Relaxed structures: In0.6875Al0.3125P/Zn0.4375Cd0.5625S on Ge(110)

Each layer is strained to the substrate's lattice, and an alloy is one quasirandom cell.

A superlattice of the two layers (Al10Cd18In22P32S32Zn14), relaxed in r2SCAN:
128
Lattice="7.9903 0 0 0 11.3 0 0 0 32.4153" pbc="T T T"
P 1.993 9.788 0.936
P 1.994 4.259 1.085
P 5.993 4.259 1.056
In 7.987 5.731 1.116
In 3.981 11.268 1.104
In 3.996 5.731 1.232
P 5.979 9.789 1.238
In 0.004 11.261 1.227
P 3.986 1.439 3.14
P 7.896 7.225 3.128
In 1.99 2.941 3.225
In 5.998 2.931 3.191
In 2.005 8.597 3.167
P 0.006 1.388 3.328
P 4.092 7.179 3.31
Al 5.994 8.573 3.252
In 4.021 0.009 5.215
P 5.893 4.431 5.229
P 2.1 4.463 5.241
In 7.978 5.838 5.226
Al 7.979 0.013 5.261
Al 4.012 5.836 5.257
P 1.903 9.947 5.315
P 6.101 9.865 5.261
P 7.985 1.39 7.174
In 1.995 2.924 7.25
In 6.005 2.925 7.236
P 4.002 7.261 7.165
Al 2.004 8.574 7.241
P 4.009 1.448 7.266
P 0.005 7.315 7.272
Al 5.998 8.572 7.269
P 2.012 9.832 9.234
In 4.02 0.016 9.323
In 7.976 0.017 9.318
P 1.998 4.334 9.338
P 6.009 4.311 9.32
In 4.016 5.835 9.293
In 7.986 5.831 9.313
P 5.988 9.752 9.344
P 3.999 1.427 11.404
In 2 2.935 11.436
In 6.002 2.929 11.425
P 7.901 7.214 11.402
In 2.016 8.572 11.433
Al 5.996 8.557 11.412
P 0.007 1.379 11.48
P 4.103 7.151 11.466
Al 7.977 0.023 13.418
Al 4.015 5.847 13.436
P 6.108 9.868 13.412
In 4.028 0.021 13.492
P 5.894 4.422 13.47
P 2.102 4.454 13.472
In 7.978 5.845 13.507
P 1.899 9.964 13.549
P 3.997 7.313 15.289
P 7.985 1.298 15.391
In 1.986 2.83 15.409
In 6.013 2.841 15.418
Al 1.98 8.561 15.449
Al 6.025 8.559 15.41
P 4.006 1.381 15.606
P 0.012 7.259 15.592
Cd 3.959 5.745 17.245
Zn 0.026 11.226 17.281
S 6.112 4.362 17.43
Zn 0.027 5.758 17.386
S 2.004 9.828 17.409
S 5.987 9.866 17.353
Zn 3.968 11.216 17.396
S 1.877 4.253 17.519
S 0.11 1.274 19.209
S 3.861 1.307 19.286
Zn 1.967 2.705 19.293
Cd 5.994 2.683 19.324
S 0.001 7.133 19.294
S 3.993 7.21 19.323
Zn 1.979 8.412 19.344
Zn 6.01 8.42 19.258
S 1.985 4.007 21.232
S 5.995 9.7 21.195
Cd 0.036 5.636 21.341
Cd 3.939 5.631 21.295
Cd 0.036 11.171 21.305
S 5.983 4.149 21.374
S 1.97 9.569 21.382
Cd 3.936 11.144 21.352
Cd 1.974 2.714 23.416
Cd 6.008 2.703 23.437
S 3.876 7.081 23.367
Zn 1.975 8.411 23.432
Cd 6.017 8.435 23.403
S 7.987 1.142 23.48
S 3.99 1.183 23.492
S 0.12 6.993 23.484
S 6.111 4.319 25.369
Zn 0.035 5.649 25.393
Cd 3.952 5.621 25.417
S 1.996 9.79 25.362
Zn 0.035 11.129 25.405
Zn 3.955 11.14 25.392
S 1.871 4.185 25.476
S 5.989 9.914 25.48
S 3.864 1.313 27.209
S 0 7.13 27.206
S 0.122 1.262 27.256
Zn 1.968 2.696 27.282
Cd 6.008 2.673 27.292
Zn 1.976 8.423 27.294
Zn 6.014 8.435 27.301
S 3.996 7.216 27.366
S 1.996 4.021 29.197
Cd 0.043 5.628 29.25
S 5.987 4.166 29.321
Cd 3.943 5.636 29.347
S 6.002 9.675 29.266
Cd 3.943 11.123 29.261
S 1.985 9.544 29.357
Cd 0.046 11.147 29.36
S 3.998 1.254 31.353
Cd 2.001 2.835 31.446
Cd 5.987 2.821 31.449
S 0.108 7.035 31.37
Zn 1.991 8.431 31.443
S 7.983 1.258 31.462
S 3.882 7.036 31.471
Cd 5.995 8.481 31.51
